Relaxed structures from a DFT study of the (101) twin boundary in monoclinic ZrO2

They can include metastable forms and reference structures, such as a clean host or a free molecule. Learned potentials proposed many of the starting structures, and made any amorphous part.

One form of the boundary (80 O and 40 Zr atoms), relaxed in r2SCAN:
120
Lattice="5.2251 0 0 0 7.9967 0 0 0 34.0947" pbc="T T T"
Zr 5.001 6.259 0.041
O 3.533 4.851 0.282
O 1.339 7.901 0.25
O 0.921 5.21 1.414
O 3.95 2.155 1.459
Zr 2.839 0.327 1.744
Zr 2.385 3.802 1.651
O 1.276 1.975 1.946
O 4.292 6.905 1.968
O 1.672 7.297 3.122
O 3.879 4.22 3.158
Zr 0.218 5.874 3.348
Zr 4.999 2.392 3.454
O 1.324 4.046 3.647
O 3.586 0.929 3.676
O 0.997 1.434 4.819
O 3.951 6.282 4.837
Zr 2.396 7.938 5.048
Zr 2.833 4.466 5.132
O 1.281 6.102 5.336
O 4.188 2.95 5.368
O 1.545 3.56 6.609
O 3.833 0.249 6.686
Zr 0.194 1.991 6.774
O 1.243 0.156 6.944
Zr 5.022 6.499 6.874
O 3.618 5.038 7.007
O 4.146 2.765 8.216
O 1.348 5.975 8.336
Zr 2.48 3.973 8.401
Zr 2.48 7.972 8.647
O 1.348 1.977 8.711
O 4.146 6.763 8.832
O 3.618 1.039 10.04
O 1.243 4.154 10.104
Zr 5.022 2.501 10.174
Zr 0.194 5.99 10.274
O 3.833 4.247 10.361
O 1.545 7.558 10.439
O 1.281 2.104 11.712
O 4.188 6.949 11.68
Zr 2.833 0.468 11.915
Zr 2.396 3.939 11.999
O 3.951 2.284 12.21
O 0.997 5.433 12.229
O 1.324 0.048 13.401
O 3.586 4.928 13.371
Zr 4.999 6.39 13.593
Zr 0.218 1.876 13.7
O 3.879 0.222 13.889
O 1.672 3.299 13.925
O 4.292 2.906 15.079
O 1.276 5.974 15.101
Zr 2.839 4.326 15.303
Zr 2.385 7.801 15.396
O 0.921 1.211 15.634
O 3.95 6.153 15.588
O 3.533 0.853 16.766
O 1.339 3.903 16.797
Zr 5.001 2.261 17.006
Zr 0.224 5.736 17.088
O 3.886 4.094 17.297
O 1.692 7.144 17.329
O 1.275 1.843 18.506
O 4.304 6.785 18.461
Zr 2.84 0.196 18.699
Zr 2.386 3.671 18.792
O 3.949 2.023 18.993
O 0.933 5.09 19.015
O 3.553 4.698 20.17
O 1.346 7.775 20.205
Zr 5.007 6.121 20.395
Zr 0.226 1.606 20.501
O 1.639 3.069 20.724
O 3.902 7.949 20.694
O 4.228 2.564 21.866
O 1.274 5.712 21.885
Zr 2.829 4.057 22.095
Zr 2.392 7.529 22.179
O 1.037 1.048 22.415
O 3.944 5.893 22.383
O 3.68 0.438 23.656
O 1.392 3.75 23.734
Zr 5.031 2.007 23.821
Zr 0.203 5.496 23.921
O 3.983 3.842 23.991
O 1.607 6.957 24.055
O 1.079 1.233 25.263
Zr 2.745 0.025 25.448
O 3.877 6.02 25.384
Zr 2.745 4.023 25.694
O 3.877 2.022 25.758
O 1.079 5.232 25.879
O 1.607 2.959 27.087
Zr 0.203 1.497 27.221
O 3.983 7.841 27.151
Zr 5.031 6.005 27.321
O 1.392 7.748 27.408
O 3.68 4.437 27.486
O 1.037 5.046 28.727
O 3.944 1.895 28.759
Zr 2.829 0.059 29.047
Zr 2.392 3.53 28.963
O 1.274 1.714 29.258
O 4.228 6.562 29.276
O 3.902 3.951 30.448
O 1.639 7.067 30.418
Zr 0.226 5.605 30.641
Zr 5.007 2.123 30.747
O 1.346 3.777 30.937
O 3.553 0.699 30.973
O 0.933 1.092 32.127
O 3.949 6.021 32.149
Zr 2.84 4.194 32.444
Zr 2.386 7.669 32.351
O 1.275 5.842 32.636
O 4.304 2.787 32.681
O 3.886 0.095 33.845
O 1.692 3.145 33.813
Zr 0.224 1.738 34.054

One form of the boundary (72 O and 36 Zr atoms), relaxed in r2SCAN:
108
Lattice="5.2251 0 0 0 7.9967 0 -0.001 -3.873 30.7704" pbc="T T T"
Zr 2.387 2.257 0.046
O 3.95 3.908 0.246
O 0.916 0.858 0.279
O 3.533 1.209 1.418
O 1.341 6.159 1.447
Zr 5.006 -0.193 1.657
Zr 0.228 4.326 1.739
O 1.677 2.899 1.978
O 3.889 5.975 1.953
O 4.286 3.3 3.114
O 1.273 0.21 3.157
Zr 2.836 1.869 3.35
Zr 2.388 6.4 3.444
O 3.941 0.051 3.648
O 0.973 4.943 3.654
O 3.609 5.428 4.848
O 1.35 2.246 4.882
Zr 5.023 3.945 5.043
Zr 0.196 0.445 5.186
O 3.916 2.128 5.336
O 1.59 6.968 5.382
O 1.304 4.376 6.469
O 4.118 -0.379 6.55
Zr 2.804 5.989 6.736
Zr 2.408 2.455 6.834
O 3.957 4.133 7.033
O 1.017 0.977 7.108
Zr 4.925 0.126 8.541
O 3.568 1.628 8.539
O 1.539 3.136 8.542
Zr 0.16 4.583 8.541
O 1.37 6.245 8.54
O 3.93 6.216 8.542
O 1.019 0.973 9.974
O 3.957 4.133 10.049
Zr 2.408 2.454 10.248
Zr 2.804 5.989 10.346
O 4.112 -0.371 10.53
O 1.306 4.375 10.614
O 1.583 -1.037 11.701
O 3.916 2.13 11.748
Zr 0.196 0.443 11.895
Zr 5.022 3.947 12.04
O 1.348 2.243 12.2
O 3.618 5.44 12.23
O 3.94 0.055 13.437
O 0.983 4.929 13.433
Zr 2.385 -1.604 13.638
Zr 2.837 1.872 13.732
O 1.277 0.202 13.925
O 4.267 3.321 13.963
O 1.653 2.872 15.111
O 3.888 5.975 15.127
Zr 5.001 -0.194 15.42
Zr 0.223 4.318 15.351
O 1.336 -1.851 15.644
O 3.571 1.251 15.66
O 0.958 0.803 16.807
O 3.947 3.922 16.845
Zr 2.387 2.252 17.038
Zr 2.839 5.728 17.132
O 4.241 -0.806 17.338
O 1.284 4.069 17.334
O 1.607 -1.316 18.54
O 3.876 1.881 18.57
Zr 0.202 0.177 18.731
Zr 5.028 3.681 18.875
O 1.308 1.993 19.023
O 3.641 5.16 19.07
O 3.918 -0.251 20.157
O 1.112 4.495 20.24
Zr 2.42 -1.866 20.425
Zr 2.817 1.67 20.522
O 1.267 -0.009 20.721
O 4.205 3.151 20.797
O 1.294 -2.092 22.229
O 3.854 -2.122 22.23
Zr 5.064 -0.459 22.229
O 3.685 0.988 22.229
O 1.656 2.495 22.231
Zr 0.299 3.998 22.23
O 1.267 -0.009 23.737
O 4.207 3.147 23.662
Zr 2.817 1.668 23.936
Zr 2.42 -1.865 24.035
O 1.106 4.503 24.22
O 3.92 -0.252 24.301
O 3.634 -2.845 25.389
O 1.308 1.996 25.434
Zr 5.028 3.679 25.585
Zr 0.201 0.178 25.728
O 1.615 -1.305 25.923
O 3.874 1.877 25.889
O 4.251 -0.82 27.116
O 1.283 4.073 27.122
Zr 2.837 -2.276 27.327
Zr 2.388 2.254 27.42
O 3.951 3.914 27.614
O 0.938 0.824 27.657
O 1.335 -1.852 28.817
O 3.547 1.225 28.792
Zr 4.996 -0.203 29.031
Zr 0.218 4.317 29.114
O 3.883 -2.036 29.323
O 1.691 2.915 29.353
O 1.274 0.215 30.524
O 4.308 3.266 30.492
Zr 2.837 1.867 30.724

The boundary's supercell (160 O and 80 Zr atoms), relaxed in r2SCAN:
240
Lattice="5.2251 7.9967 0 -5.2251 7.9967 0 0 0 34.0947" pbc="T T T"
Zr -0.225 6.259 0.041
Zr -0.225 14.256 0.041
O -1.692 4.851 0.281
O -3.886 7.901 0.25
O 1.339 7.901 0.25
O -1.691 12.847 0.281
O 0.922 5.211 1.414
O 0.922 13.207 1.414
O -1.275 2.155 1.459
O -1.275 10.151 1.459
Zr 2.386 3.803 1.651
Zr -2.386 8.324 1.744
Zr 2.839 8.324 1.744
Zr 2.386 11.799 1.651
O 1.276 1.976 1.946
O 1.276 9.972 1.946
O -0.933 6.904 1.968
O 4.292 6.904 1.968
O -3.554 7.299 3.122
O 1.672 7.299 3.122
O -1.345 4.22 3.158
O -1.345 12.217 3.158
Zr 0.219 5.874 3.348
Zr 0.219 13.871 3.348
Zr -0.226 2.392 3.454
Zr -0.226 10.389 3.454
O 1.324 4.047 3.646
O 1.324 12.043 3.646
O -1.638 8.926 3.676
O 3.587 8.926 3.676
O -1.273 6.283 4.837
O 3.952 6.283 4.837
O -4.227 9.433 4.818
O 0.998 9.432 4.818
Zr -2.829 7.939 5.048
Zr 2.396 7.938 5.048
Zr -2.391 4.467 5.132
Zr 2.834 4.467 5.132
O -3.944 6.103 5.335
O 1.281 6.103 5.335
O -1.037 2.95 5.367
O -1.037 10.947 5.367
O 1.545 3.562 6.608
O 1.545 11.558 6.608
O -1.392 8.246 6.686
O 3.833 8.246 6.686
Zr 0.195 1.993 6.773
Zr 0.195 9.989 6.773
Zr -0.202 6.5 6.873
O -3.983 8.154 6.943
O 1.242 8.154 6.944
Zr -0.202 14.497 6.873
O -1.607 5.039 7.007
O -1.607 13.035 7.006
O -1.079 2.766 8.215
O -1.078 10.763 8.215
O -3.876 5.976 8.336
O 1.349 5.976 8.336
Zr 2.48 3.974 8.401
Zr 2.48 11.97 8.401
Zr -2.745 7.973 8.645
Zr 2.48 7.973 8.646
O -3.876 9.975 8.71
O 1.349 9.975 8.71
O -1.079 6.764 8.831
O 4.146 6.763 8.831
O -1.606 9.037 10.039
O 3.619 9.037 10.039
O 1.242 4.156 10.103
O 1.242 12.153 10.103
Zr -0.202 2.502 10.174
Zr -0.203 10.499 10.173
Zr 0.195 5.992 10.273
Zr 0.195 13.988 10.273
O -1.393 4.248 10.36
O -3.681 7.561 10.437
O 1.544 7.562 10.437
O -1.393 12.245 10.361
O 1.282 2.105 11.711
O -1.038 6.948 11.679
O 4.187 6.949 11.679
O 1.282 10.102 11.711
Zr -2.392 8.465 11.915
Zr 2.833 8.466 11.915
Zr 2.396 3.941 11.999
Zr 2.396 11.938 11.999
O -1.273 2.285 12.21
O 0.999 5.436 12.228
O -1.273 10.281 12.21
O 0.999 13.433 12.228
O -1.637 4.927 13.371
O -3.901 8.046 13.4
O 1.324 8.046 13.4
O -1.637 12.924 13.37
Zr -0.226 6.391 13.592
Zr -0.226 14.387 13.592
Zr 0.219 1.877 13.699
Zr 0.219 9.873 13.699
O 1.671 3.302 13.924
O -1.345 8.218 13.889
O 3.88 8.218 13.889
O 1.671 11.299 13.924
O -0.934 2.905 15.08
O 1.276 5.975 15.1
O -0.935 10.901 15.079
O 1.276 13.972 15.1
Zr -2.386 4.326 15.303
Zr -2.386 12.322 15.303
Zr -2.839 7.802 15.396
Zr 2.386 7.801 15.396
O -1.275 6.153 15.589
O 3.95 6.152 15.588
O -4.302 9.21 15.633
O 0.923 9.21 15.633
O 1.339 3.904 16.797
O -1.69 8.848 16.766
O 3.535 8.848 16.766
O 1.339 11.901 16.797
Zr -0.225 2.26 17.006
Zr -0.224 10.257 17.006
Zr 0.224 5.736 17.088
Zr 0.225 13.733 17.088
O -1.339 4.093 17.298
O -3.535 7.146 17.328
O 1.69 7.145 17.328
O -1.339 12.089 17.298
O -0.923 6.783 18.462
O 4.302 6.783 18.462
O -3.95 9.841 18.506
O 1.275 9.841 18.506
Zr -2.386 8.192 18.699
Zr 2.839 8.192 18.699
Zr 2.386 3.671 18.792
Zr 2.386 11.667 18.792
O -1.276 2.022 18.994
O 0.935 5.092 19.015
O -1.276 10.019 18.994
O 0.934 13.088 19.015
O -1.671 4.695 20.17
O -3.88 7.775 20.206
O 1.345 7.775 20.206
O -1.671 12.692 20.171
Zr -0.219 6.12 20.396
Zr -0.219 14.117 20.396
Zr 0.226 1.606 20.502
Zr 0.226 9.602 20.502
O 1.637 3.07 20.724
O -1.324 7.947 20.695
O 3.901 7.947 20.695
O 1.637 11.066 20.724
O -0.999 2.561 21.867
O 1.273 5.712 21.885
O -0.999 10.557 21.867
O 1.273 13.708 21.885
Zr -2.396 4.056 22.096
Zr -2.396 12.053 22.096
Zr -2.833 7.527 22.18
Zr 2.392 7.528 22.18
O -1.282 5.891 22.384
O -4.187 9.044 22.416
O 1.038 9.045 22.416
O -1.282 13.888 22.384
O 1.393 3.749 23.734
O -1.544 8.432 23.657
O 3.681 8.432 23.658
O 1.393 11.746 23.734
Zr -0.195 2.005 23.822
Zr -0.195 10.002 23.822
Zr 0.203 5.495 23.922
Zr 0.202 13.491 23.921
O -1.242 3.841 23.992
O -1.242 11.837 23.992
O -3.619 6.956 24.055
O 1.606 6.956 24.055
O -4.146 9.23 25.264
O 1.079 9.229 25.264
O -1.349 6.018 25.385
O 3.876 6.018 25.385
Zr -2.48 8.02 25.449
Zr 2.745 8.021 25.449
Zr -2.48 4.023 25.694
Zr -2.48 12.019 25.694
O -1.349 10.017 25.759
O 3.876 10.017 25.759
O 1.078 5.23 25.88
O 1.079 13.228 25.88
O 1.607 2.958 27.088
O 1.607 10.955 27.088
Zr 0.202 1.497 27.222
O -1.242 7.84 27.151
O 3.983 7.839 27.151
Zr 0.202 9.493 27.222
Zr -0.195 6.004 27.322
Zr -0.195 14 27.321
O -3.833 7.747 27.409
O 1.392 7.747 27.408
O -1.545 4.435 27.486
O -1.545 12.431 27.486
O 1.037 5.047 28.727
O 1.037 13.043 28.727
O -1.281 9.89 28.76
O 3.944 9.89 28.759
Zr -2.396 8.055 29.047
Zr 2.829 8.055 29.047
Zr -2.834 11.527 28.963
Zr 2.392 11.526 28.963
O -0.998 6.561 29.276
O 4.227 6.56 29.276
O -3.952 9.71 29.258
O 1.273 9.71 29.258
O -1.324 3.95 30.448
O -3.587 7.068 30.419
O 1.638 7.068 30.419
O -1.324 11.946 30.449
Zr 0.226 5.605 30.641
Zr 0.226 13.601 30.641
Zr -0.219 2.122 30.747
Zr -0.219 10.119 30.747
O 1.345 3.776 30.937
O 1.345 11.773 30.937
O -1.672 8.695 30.973
O 3.554 8.694 30.973
O -1.276 6.021 32.149
O -4.292 9.089 32.127
O 0.933 9.089 32.127
O -1.276 14.018 32.149
Zr -2.386 4.194 32.444
Zr -2.839 7.669 32.351
Zr 2.386 7.669 32.351
Zr -2.386 12.191 32.444
O 1.275 5.842 32.636
O 1.275 13.838 32.636
O -0.922 2.786 32.681
O -0.922 10.783 32.681
O 1.691 3.146 33.813
O -1.339 8.092 33.845
O 3.886 8.092 33.845
O 1.692 11.143 33.814
Zr 0.225 1.738 34.054
Zr 0.225 9.734 34.053

The cleaved cell (80 O and 40 Zr atoms), relaxed in r2SCAN:
120
Lattice="5.2251 0 0 0 7.9967 0 0 0 47.0947" pbc="T T F"
O 3.702 5.332 6.968
O 1.162 0.262 7.187
O 1.458 3.543 7.362
Zr 0.218 2.016 7.641
Zr 4.9 6.759 7.571
O 3.85 0.489 7.669
Zr 2.695 4.517 8.56
O 4.138 3.113 8.795
O 1.238 6.19 8.795
Zr 2.381 0.058 9.119
O 3.895 6.411 9.34
O 0.983 1.577 9.403
O 3.553 1.085 10.493
O 1.368 4.152 10.472
Zr 4.956 2.571 10.815
Zr 0.222 5.918 10.837
O 1.646 7.415 11.018
O 3.968 4.341 11.138
O 1.245 2.106 12.231
O 4.287 7.012 12.195
Zr 2.828 0.416 12.413
Zr 2.402 3.928 12.499
O 3.924 2.247 12.735
O 0.951 5.342 12.751
O 1.339 0.024 13.918
O 3.537 4.969 13.898
Zr 4.997 6.378 14.13
Zr 0.225 1.852 14.229
O 3.885 0.2 14.422
O 1.7 3.252 14.452
O 4.315 2.915 15.591
O 1.271 5.954 15.621
Zr 2.834 4.31 15.82
Zr 2.392 7.783 15.916
O 3.951 6.144 16.121
O 0.907 1.179 16.155
O 3.519 0.857 17.284
O 1.339 3.886 17.319
Zr 5.001 2.25 17.527
Zr 0.224 5.721 17.612
O 3.884 4.079 17.818
O 1.702 7.119 17.85
O 1.272 1.827 19.025
O 4.311 6.782 18.981
Zr 2.837 0.184 19.218
Zr 2.386 3.656 19.311
O 3.948 2.011 19.514
O 0.925 5.07 19.538
O 3.546 4.691 20.688
O 1.345 7.76 20.725
Zr 5.005 6.109 20.916
Zr 0.224 1.592 21.021
O 1.642 3.051 21.243
O 3.899 7.937 21.215
O 4.23 2.554 22.384
O 1.271 5.698 22.405
Zr 2.827 4.044 22.614
Zr 2.39 7.514 22.699
O 1.034 1.032 22.935
O 3.942 5.88 22.903
O 3.677 0.425 24.175
Zr 5.029 1.992 24.34
O 1.391 3.735 24.252
Zr 0.201 5.481 24.44
O 3.981 3.827 24.51
O 1.604 6.944 24.574
O 1.077 1.221 25.782
O 3.873 6.005 25.902
Zr 2.743 0.011 25.967
Zr 2.743 4.008 26.211
O 3.873 2.005 26.277
O 1.077 5.218 26.397
O 1.602 2.947 27.606
Zr 0.2 1.484 27.741
O 3.981 7.825 27.67
Zr 5.028 5.989 27.839
O 1.39 7.735 27.926
O 3.681 4.417 28.002
O 1.039 5.038 29.246
O 3.941 1.877 29.277
Zr 2.389 3.518 29.481
Zr 2.828 0.044 29.563
O 1.274 1.702 29.777
O 4.216 6.536 29.791
O 1.624 7.064 30.941
O 3.9 3.933 30.963
Zr 0.219 5.592 31.16
Zr 5.005 2.106 31.269
O 3.567 0.665 31.485
O 1.341 3.77 31.458
O 0.949 1.105 32.654
O 3.944 5.993 32.666
Zr 2.38 7.66 32.862
Zr 2.84 4.183 32.96
O 4.271 2.75 33.188
O 1.272 5.838 33.164
O 1.635 3.181 34.346
O 3.914 0.05 34.353
Zr 0.209 1.742 34.595
Zr 5.007 6.219 34.675
O 3.561 4.808 34.894
O 1.364 7.915 34.86
O 3.857 2.149 35.946
O 0.975 5.24 36.077
Zr 2.879 0.378 36.275
Zr 2.385 3.73 36.255
O 1.237 1.966 36.618
O 4.276 6.885 36.597
O 1.621 7.394 37.691
O 3.942 4.22 37.753
Zr 0.23 5.868 37.972
O 3.701 0.923 38.296
O 1.373 4.002 38.297
Zr 5.143 2.329 38.537
O 3.986 6.298 39.423
Zr 2.937 4.571 39.521
Zr 2.394 7.826 39.451
O 1.157 1.358 39.736
O 1.449 6.072 39.903
O 4.132 3.142 40.127
